Relaxed structures from a DFT study of F on O's site in amorphous In-Ga-Zn oxide (In:Ga:Zn = 2:1:3)

They can include metastable forms and reference structures, such as a clean host or a free molecule. Learned potentials proposed many of the starting structures, and made any amorphous part.

A periodic cell (FGa12In24O89Zn36, charge +1), relaxed in r2SCAN:
162
Lattice="12.6329 0 0 0 12.6329 0 0 0 12.6329" pbc="T T T"
In 5.539 2.74 0.091
Ga 8.937 4.427 0.068
Zn 8.54 9.44 0.092
In 6.481 11.951 0.11
Zn 10.999 7.08 0.4
In 1.807 8.464 0.402
Zn 11.455 9.91 0.434
Zn 1.499 1.751 0.538
O 3.469 2.148 0.46
Ga 0.695 5.087 0.519
Zn 4.192 5.763 0.625
O 1.638 10.806 0.65
O 8.506 11.291 0.657
Zn 10.84 0.572 0.847
O 2.261 6.125 0.822
O 12.146 1.959 0.888
O 5.518 7.108 0.888
O 5.634 10.254 1.075
O 12.464 8.384 1.217
O 6.314 1.045 1.292
Zn 3.59 10.848 1.285
O 5.108 4.229 1.584
O 11.237 11.457 1.641
O 9.453 3.867 1.756
In 8.019 2.226 1.879
O 8.056 8.754 1.95
In 8.187 6.716 1.965
O 2.965 8.99 2.08
Zn 0.578 11.672 2.138
O 0.225 4.469 2.212
O 10.35 6.472 2.233
Zn 3.722 2.805 2.294
Zn 4.603 8.026 2.341
Ga 9.307 11.597 2.313
O 1.487 0.802 2.368
O 9.495 0.857 2.367
Ga 6.733 9.862 2.546
Zn 0.361 2.424 2.798
Zn 2.158 5.689 2.841
Zn 11.767 7.713 2.929
O 7.298 11.521 3.104
O 3.98 11.642 3.056
Zn 5.739 0.143 3.174
In 10.945 4.575 3.252
Ga 5.362 5.092 3.263
O 4.117 6.448 3.319
O 7.161 5.652 3.354
O 2.974 4.088 3.484
Zn 1.607 8.957 3.524
O 4.606 1.661 3.577
O 1.011 7.088 3.586
O 5.543 9.095 3.753
O 0.861 10.685 3.77
O 7.595 2.41 3.893
O 11.508 2.416 4.032
O 9.764 11.082 3.992
In 2.837 0.61 4.06
In 9.586 1.798 4.452
O 11.3 8.597 4.476
O 1.584 2.255 4.678
In 4.024 10.364 4.723
In 11.659 10.66 4.774
O 9.623 4.094 4.942
O 5.509 4.364 4.957
O 11.965 5.296 5.048
In 7.614 4.289 5.058
Zn 3.747 7.023 5.117
O 2.757 8.736 5.223
In 7.995 11.484 5.175
Zn 5.719 2.048 5.313
Ga 2.697 3.7 5.323
Ga 0.713 6.41 5.295
O 6.103 12.559 5.352
Zn 6.348 8.572 5.546
Zn 9.686 8.663 5.47
O 7.976 9.43 5.539
O 2.45 5.662 5.706
O 3.182 12.026 5.788
O 9.193 0.412 5.908
In 0.031 1.78 5.902
O 12.269 12.376 5.917
O 3.964 2.546 6.084
O 5.242 7.23 6.331
O 5.089 9.94 6.537
O 7.183 2.594 6.652
In 10.622 5.002 6.656
Zn 5.477 5.34 6.673
O 0.544 7.492 6.75
O 10.781 10.083 6.682
O 10.005 7.083 6.763
Zn 1.458 11.902 6.812
Ga 1.985 8.636 6.949
O 11.582 3.069 7.012
O 7.454 5.477 6.953
In 5.112 11.939 7.142
O 1.863 3.81 7.309
Zn 11.497 8.366 7.357
Zn 10.956 11.896 7.409
Zn 8.17 0.942 7.51
O 1.313 10.172 7.522
O 1.43 1.044 7.593
Zn 2.638 5.585 7.833
Zn 8.382 7.104 7.794
In 3.215 2.196 7.929
O 4.483 4.666 8.215
O 3.053 7.728 8.17
In 5.062 8.428 8.182
O 6.988 12.085 8.169
In 7.478 3.825 8.335
O 9.543 4.026 8.323
Zn 0.273 3.811 8.354
O 9.881 0.527 8.543
Zn 10.532 2.308 8.485
O 7.134 8.342 8.618
O 4.582 0.642 8.655
O 11.871 5.414 8.802
O 12.206 11.907 9.043
O 11.91 8.512 9.272
Zn 0.448 10.13 9.283
Zn 0.689 0.876 9.405
O 7.63 1.998 9.403
O 5.031 10.201 9.396
Ga 6.251 0.716 9.634
In 7.277 10.351 9.568
O 12.176 2.481 9.662
O 9.279 6.915 9.724
Zn 10.169 5.191 9.789
Ga 5.08 5.292 9.8
O 2.107 5.719 9.781
O 2.649 2.402 9.884
O 9.333 10.344 9.88
O 6.877 5.013 10.014
In 0.177 6.736 10.102
O 5.008 7.083 10.106
Zn 10.2 8.661 10.213
O 2.077 10.915 10.246
Zn 3.053 7.552 10.301
In 10.484 12.003 10.308
Zn 2.187 4.042 10.634
In 7.418 6.999 10.672
Ga 3.796 10.474 10.731
O 7.023 12.098 10.801
O 5.376 1.766 10.958
Zn 8.667 2.085 11.005
O 1.351 8.11 11.064
In 3.461 0.989 11.176
O 9.959 3.868 11.262
F 4.34 4.598 11.441
O 7.158 8.94 11.419
O 1.322 0.666 11.47
O 11.937 10.977 11.536
O 10.197 1.038 11.623
In 11.739 2.755 11.648
Ga 1.049 11.486 11.679
O 3.698 8.949 11.794
O 12.085 5.872 12.012
O 4.224 11.815 11.997
O 1.08 3.606 12.126
O 10.194 8.614 12.213
Zn 5.501 8.664 12.382
O 7.665 3.021 12.528
O 8.312 6.131 12.575

A periodic cell (FGa12In24O89Zn36, charge +1), relaxed in HSE06:
162
Lattice="12.6329 0 0 0 12.6329 0 0 0 12.6329" pbc="T T T"
In 5.54 2.724 0.114
Ga 8.936 4.427 0.077
Zn 8.529 9.439 0.092
In 6.479 11.957 0.11
Zn 11.033 7.106 0.398
In 1.804 8.473 0.399
Zn 11.46 9.923 0.429
Zn 1.498 1.748 0.523
O 3.475 2.17 0.47
Ga 0.683 5.074 0.523
Zn 4.18 5.745 0.624
O 1.631 10.813 0.649
O 8.487 11.288 0.67
Zn 10.832 0.56 0.814
O 2.247 6.099 0.839
O 12.146 1.938 0.852
O 5.473 7.111 0.892
O 5.635 10.265 1.063
O 12.473 8.399 1.222
O 6.324 1.043 1.295
Zn 3.587 10.839 1.279
O 5.114 4.225 1.602
O 11.223 11.462 1.641
O 9.453 3.867 1.758
In 8.027 2.228 1.875
O 8.037 8.75 1.946
In 8.24 6.731 1.971
O 2.946 8.981 2.071
Zn 0.57 11.674 2.143
O 0.173 4.445 2.194
O 10.367 6.469 2.225
O 9.492 0.862 2.349
Zn 3.728 2.836 2.328
Ga 9.31 11.605 2.308
O 1.479 0.816 2.367
Zn 4.582 8.021 2.355
Ga 6.725 9.868 2.535
Zn 0.339 2.418 2.792
Zn 2.168 5.702 2.847
Zn 11.776 7.707 2.937
O 7.288 11.518 3.107
O 3.97 11.633 3.061
Zn 5.73 0.142 3.181
Ga 5.434 5.134 3.241
In 10.938 4.574 3.252
O 7.216 5.67 3.348
O 4.131 6.426 3.331
O 2.865 4.06 3.497
Zn 1.607 8.964 3.532
O 4.587 1.654 3.591
O 1.011 7.089 3.601
O 5.532 9.11 3.743
O 0.829 10.681 3.772
O 7.619 2.414 3.877
In 2.827 0.599 4.044
O 11.503 2.398 4.045
O 9.764 11.114 3.989
In 9.586 1.783 4.431
O 11.262 8.615 4.452
O 1.592 2.198 4.731
In 4.028 10.374 4.732
In 11.639 10.653 4.776
O 9.627 4.097 4.931
O 5.539 4.376 4.92
O 11.954 5.309 5.046
In 7.626 4.268 5.06
Zn 3.746 7.018 5.127
O 2.77 8.745 5.22
In 7.994 11.489 5.157
Zn 5.702 2.056 5.326
Ga 2.672 3.685 5.339
Ga 0.715 6.401 5.302
O 6.108 12.563 5.361
Zn 6.34 8.6 5.538
Zn 9.679 8.66 5.497
O 7.973 9.451 5.531
O 2.445 5.66 5.719
O 3.184 12.032 5.772
O 9.168 0.421 5.885
In 0.014 1.76 5.905
O 12.26 12.366 5.921
O 3.979 2.599 6.117
O 5.251 7.241 6.329
O 5.082 9.956 6.539
O 7.189 2.607 6.647
In 10.612 4.993 6.639
Zn 5.496 5.345 6.649
O 0.555 7.502 6.737
O 10.791 10.064 6.684
O 10.006 7.069 6.775
Zn 1.463 11.895 6.792
O 7.468 5.462 6.944
Ga 1.996 8.637 6.946
O 11.587 3.069 7.001
In 5.134 11.941 7.141
O 1.861 3.796 7.309
Zn 11.507 8.344 7.37
Zn 10.965 11.875 7.415
Zn 8.169 0.932 7.505
O 1.323 10.169 7.514
O 1.426 1.025 7.611
Zn 2.656 5.565 7.838
Zn 8.378 7.087 7.809
In 3.196 2.168 7.922
O 4.503 4.711 8.206
O 3.069 7.751 8.17
In 5.071 8.435 8.181
O 6.99 12.08 8.181
Zn 0.265 3.813 8.345
In 7.492 3.822 8.326
O 9.551 4.027 8.313
O 9.887 0.527 8.528
Zn 10.547 2.306 8.479
O 4.601 0.647 8.634
O 7.134 8.36 8.602
O 11.88 5.415 8.822
O 12.191 11.89 9.052
O 11.917 8.498 9.289
Zn 0.455 10.124 9.268
Zn 0.678 0.855 9.41
O 7.62 2.002 9.4
O 5.032 10.193 9.403
Ga 6.252 0.709 9.636
In 7.272 10.344 9.572
O 12.182 2.473 9.665
O 9.271 6.916 9.735
Zn 10.172 5.191 9.783
Ga 5.099 5.311 9.79
O 2.107 5.714 9.774
O 2.709 2.417 9.885
O 9.322 10.352 9.893
O 6.892 5.028 9.988
In 0.191 6.725 10.112
O 5.023 7.093 10.111
Zn 10.2 8.668 10.219
Zn 3.06 7.556 10.291
O 2.065 10.89 10.254
In 10.474 12.005 10.299
Zn 2.2 4.039 10.642
In 7.428 6.989 10.687
Ga 3.793 10.482 10.727
O 7 12.079 10.804
O 5.397 1.742 10.991
Zn 8.65 2.099 11.01
O 1.362 8.076 11.084
In 3.476 1.01 11.193
O 9.959 3.871 11.274
F 4.366 4.612 11.431
O 7.156 8.917 11.417
O 1.353 0.662 11.452
O 10.181 1.036 11.597
In 11.73 2.753 11.638
O 11.931 11.028 11.556
Ga 1.054 11.49 11.677
O 3.691 8.964 11.791
O 12.093 5.88 12.014
O 4.211 11.825 11.986
O 1.062 3.608 12.113
O 10.194 8.626 12.22
Zn 5.491 8.655 12.377
O 7.657 3.028 12.543
O 8.297 6.122 12.593

A periodic cell (FGa12In24O89Zn36, charge -1), relaxed in r2SCAN:
162
Lattice="12.6329 0 0 0 12.6329 0 0 0 12.6329" pbc="T T T"
In 6.415 12.108 0.048
Ga 8.949 4.433 0.125
Zn 8.535 9.469 0.098
O 3.422 2.258 0.332
In 1.777 8.419 0.4
Zn 1.506 1.813 0.5
Zn 10.917 7.084 0.46
Zn 11.449 9.944 0.465
Ga 0.655 5.139 0.554
O 1.617 10.814 0.636
Zn 4.086 5.777 0.69
O 8.489 11.301 0.681
Zn 10.78 0.606 0.851
O 12.152 1.934 0.858
O 5.492 7.161 0.927
O 2.154 6.197 1.006
O 5.638 10.319 1.055
O 12.466 8.438 1.235
Zn 3.573 10.854 1.283
O 6.29 0.934 1.474
O 5.106 4.277 1.505
In 7.492 6.708 1.721
O 11.234 11.505 1.659
O 9.436 3.802 1.777
In 7.863 2.235 1.859
O 7.968 8.688 1.906
Zn 4.062 2.633 2.083
O 2.935 9.025 2.074
Zn 0.577 11.683 2.127
O 10.487 6.391 2.236
O 1.513 0.796 2.326
O 0.301 4.418 2.259
Ga 9.28 11.63 2.337
O 9.429 0.895 2.366
Zn 4.532 8.053 2.406
Ga 6.724 9.886 2.51
Zn 0.351 2.379 2.782
Zn 2.113 5.567 2.93
Zn 11.783 7.647 2.945
O 3.985 11.63 3.066
Zn 5.779 0.085 3.216
O 7.367 11.456 3.17
In 10.958 4.577 3.255
O 6.929 5.596 3.301
O 4.05 6.477 3.343
Ga 5.077 4.928 3.352
O 3.232 4.042 3.497
Zn 1.578 8.939 3.533
O 4.642 1.646 3.593
O 1.021 7.068 3.635
O 5.546 9.118 3.753
O 0.911 10.712 3.772
O 7.566 2.467 3.906
In 2.862 0.625 4.029
O 11.521 2.416 4.048
O 9.814 11.097 4.001
In 9.566 1.839 4.425
O 11.365 8.648 4.449
O 1.619 2.273 4.612
In 4 10.361 4.739
In 11.711 10.706 4.777
O 9.617 4.108 4.946
In 7.605 4.395 4.946
O 5.494 4.352 5.084
O 11.979 5.285 5.078
Zn 3.75 7.033 5.15
In 8.057 11.465 5.215
Zn 5.788 2.046 5.307
Ga 2.801 3.619 5.34
Ga 0.724 6.397 5.339
O 2.747 8.736 5.258
O 6.151 12.531 5.349
Zn 9.734 8.675 5.399
Zn 6.358 8.614 5.551
O 8.018 9.416 5.583
O 2.473 5.655 5.714
O 3.205 12.043 5.783
O 9.245 0.426 5.896
In 0.124 1.854 5.935
O 12.336 12.435 5.933
O 4.01 2.379 6.096
O 5.265 7.245 6.332
O 5.085 9.944 6.549
O 7.218 2.509 6.652
In 10.629 5.013 6.683
O 10.018 7.124 6.705
O 10.829 10.122 6.674
Zn 5.531 5.377 6.769
O 0.536 7.499 6.776
Zn 1.5 11.909 6.814
O 7.522 5.49 6.866
Ga 1.999 8.601 7.002
O 11.671 3.113 7.052
In 5.138 11.958 7.129
O 1.912 3.676 7.155
Zn 11.48 8.377 7.366
Zn 10.97 11.943 7.388
Zn 8.197 0.934 7.508
O 1.372 10.175 7.527
O 1.507 1.006 7.688
Zn 8.409 7.117 7.74
Zn 2.719 5.499 7.788
In 3.275 2.185 7.98
O 7.032 12.038 8.14
In 7.489 3.786 8.242
O 3.056 7.654 8.219
In 5.057 8.382 8.191
O 9.536 3.959 8.302
O 4.531 4.681 8.28
Zn 0.355 3.987 8.388
O 9.894 0.565 8.546
Zn 10.621 2.323 8.489
O 7.149 8.355 8.556
O 4.646 0.6 8.721
O 11.671 5.494 8.69
O 12.179 11.908 9.042
Zn 0.429 10.145 9.241
O 11.936 8.527 9.287
Zn 0.656 0.86 9.42
O 7.577 1.996 9.439
O 1.624 5.326 9.408
O 5.013 10.137 9.416
In 7.312 10.291 9.524
Ga 6.318 0.619 9.675
O 12.25 2.534 9.672
O 9.285 6.971 9.693
O 7.061 5.05 9.838
Zn 10.049 5.188 9.765
O 9.377 10.327 9.81
O 3.045 2.53 9.979
Ga 5.17 5.067 9.999
O 5.129 6.969 10.036
In 0.113 6.686 10.053
Zn 10.222 8.66 10.24
O 2.014 10.788 10.283
In 10.449 12.012 10.311
Zn 3.209 7.453 10.387
In 7.377 7.019 10.551
Zn 2.193 4.028 10.689
Ga 3.755 10.411 10.724
O 7.118 11.954 10.777
Zn 8.654 2.141 11.009
O 1.465 7.83 11.073
In 3.553 0.977 11.249
O 5.61 1.365 11.307
O 9.945 3.901 11.275
O 1.379 0.679 11.383
F 3.412 5.543 11.438
O 7.175 8.913 11.409
O 10.179 1.067 11.605
In 11.722 2.794 11.644
O 11.909 11.042 11.567
Ga 1.036 11.515 11.677
O 3.716 8.889 11.81
In 5.531 3.347 12.022
O 12.035 5.899 12.034
O 4.152 11.73 12.003
O 1.02 3.661 12.142
O 10.197 8.64 12.228
Zn 5.531 8.755 12.4
O 7.641 3.054 12.517
O 8.229 6.099 12.52

A periodic cell (FGa12In24O89Zn36, charge -1), relaxed in HSE06:
162
Lattice="12.6329 0 0 0 12.6329 0 0 0 12.6329" pbc="T T T"
Ga 8.957 4.432 0.142
Zn 8.528 9.448 0.109
In 6.418 12.099 0.059
O 3.389 2.251 0.353
In 1.772 8.409 0.395
Zn 1.485 1.797 0.499
Zn 10.959 7.102 0.468
Zn 11.456 9.953 0.454
Ga 0.651 5.123 0.555
O 1.611 10.824 0.637
Zn 4.074 5.756 0.679
O 8.471 11.282 0.694
Zn 10.773 0.608 0.837
O 12.141 1.935 0.84
O 5.45 7.168 0.925
O 2.148 6.178 1.008
O 5.63 10.322 1.05
O 12.478 8.451 1.239
Zn 3.563 10.849 1.28
O 6.309 0.925 1.471
O 5.104 4.279 1.511
O 11.22 11.511 1.646
In 7.418 6.704 1.693
O 9.432 3.802 1.79
In 7.866 2.232 1.862
O 7.928 8.663 1.902
Zn 4.067 2.643 2.083
O 2.915 9.016 2.058
Zn 0.568 11.676 2.135
O 10.548 6.366 2.228
O 1.491 0.798 2.347
O 0.301 4.4 2.258
Ga 9.283 11.635 2.329
O 9.422 0.896 2.36
Zn 4.509 8.054 2.421
Ga 6.715 9.888 2.502
Zn 0.332 2.373 2.788
Zn 2.111 5.565 2.933
Zn 11.796 7.642 2.959
O 3.972 11.626 3.07
Zn 5.771 0.084 3.215
O 7.36 11.449 3.167
In 10.966 4.578 3.261
O 6.922 5.604 3.287
Ga 5.069 4.929 3.359
O 4.051 6.477 3.361
O 3.231 4.046 3.521
Zn 1.583 8.942 3.538
O 4.633 1.641 3.593
O 1.029 7.067 3.655
O 5.531 9.135 3.747
O 0.876 10.698 3.776
O 7.581 2.488 3.898
In 2.86 0.629 4.019
O 9.815 11.102 3.989
O 11.507 2.414 4.057
In 9.557 1.847 4.419
O 11.338 8.651 4.442
O 1.622 2.258 4.637
In 4.002 10.378 4.748
In 11.691 10.692 4.779
O 9.62 4.123 4.942
In 7.619 4.418 4.919
O 5.522 4.351 5.075
O 11.979 5.294 5.087
Zn 3.747 7.037 5.166
In 8.063 11.466 5.189
Zn 5.79 2.065 5.316
O 2.759 8.753 5.261
O 6.163 12.529 5.348
Ga 2.796 3.61 5.356
Ga 0.73 6.393 5.352
Zn 9.725 8.664 5.422
Zn 6.346 8.642 5.543
O 8.013 9.433 5.575
O 2.471 5.655 5.732
O 3.203 12.056 5.764
O 9.226 0.43 5.866
In 0.114 1.839 5.929
O 12.33 12.43 5.925
O 4.022 2.405 6.116
O 5.273 7.26 6.34
O 5.077 9.963 6.553
O 7.225 2.498 6.665
In 10.633 5.008 6.68
O 10.019 7.114 6.72
O 10.838 10.109 6.676
Zn 5.551 5.385 6.757
O 0.553 7.51 6.773
Zn 1.502 11.904 6.795
O 7.536 5.475 6.853
O 11.682 3.111 7.039
Ga 2.011 8.609 7.004
In 5.17 11.966 7.12
O 1.922 3.667 7.164
Zn 11.491 8.36 7.375
Zn 10.988 11.929 7.389
Zn 8.2 0.915 7.5
O 1.379 10.177 7.528
O 1.501 0.997 7.683
Zn 2.727 5.482 7.799
Zn 8.406 7.098 7.757
In 3.261 2.155 7.973
In 7.51 3.775 8.231
O 3.073 7.683 8.226
In 5.069 8.393 8.194
O 7.038 12.032 8.158
O 9.549 3.96 8.296
O 4.543 4.718 8.276
Zn 0.354 3.984 8.384
O 9.906 0.56 8.528
Zn 10.634 2.32 8.478
O 7.152 8.369 8.557
O 4.665 0.604 8.686
O 11.676 5.496 8.697
O 12.179 11.902 9.045
Zn 0.436 10.141 9.238
O 11.94 8.514 9.302
Zn 0.662 0.853 9.421
O 7.577 1.998 9.448
O 1.619 5.318 9.408
O 5.019 10.13 9.426
In 7.308 10.296 9.538
Ga 6.311 0.627 9.676
O 12.249 2.523 9.672
O 9.278 6.97 9.706
O 7.068 5.061 9.801
Zn 10.054 5.188 9.765
O 9.366 10.34 9.838
O 3.047 2.512 9.968
Ga 5.185 5.09 9.98
O 5.149 6.981 10.047
In 0.125 6.676 10.059
Zn 10.221 8.667 10.248
O 2.014 10.781 10.288
In 10.459 12.012 10.298
Zn 3.217 7.472 10.383
In 7.378 7.019 10.547
Zn 2.202 4.015 10.687
Ga 3.757 10.43 10.721
O 7.074 11.951 10.786
Zn 8.657 2.143 11.015
O 1.47 7.814 11.083
In 3.556 1.004 11.285
O 5.602 1.391 11.3
O 9.957 3.906 11.295
O 1.389 0.671 11.379
F 3.421 5.536 11.422
O 7.172 8.896 11.412
O 10.181 1.058 11.583
In 11.721 2.788 11.633
O 11.915 11.054 11.561
Ga 1.042 11.513 11.675
O 3.708 8.909 11.801
In 5.58 3.369 11.989
O 12.052 5.909 12.032
O 4.148 11.748 11.994
O 1.002 3.66 12.126
O 10.199 8.643 12.239
Zn 5.519 8.758 12.392
O 7.654 3.049 12.529
O 8.187 6.071 12.529
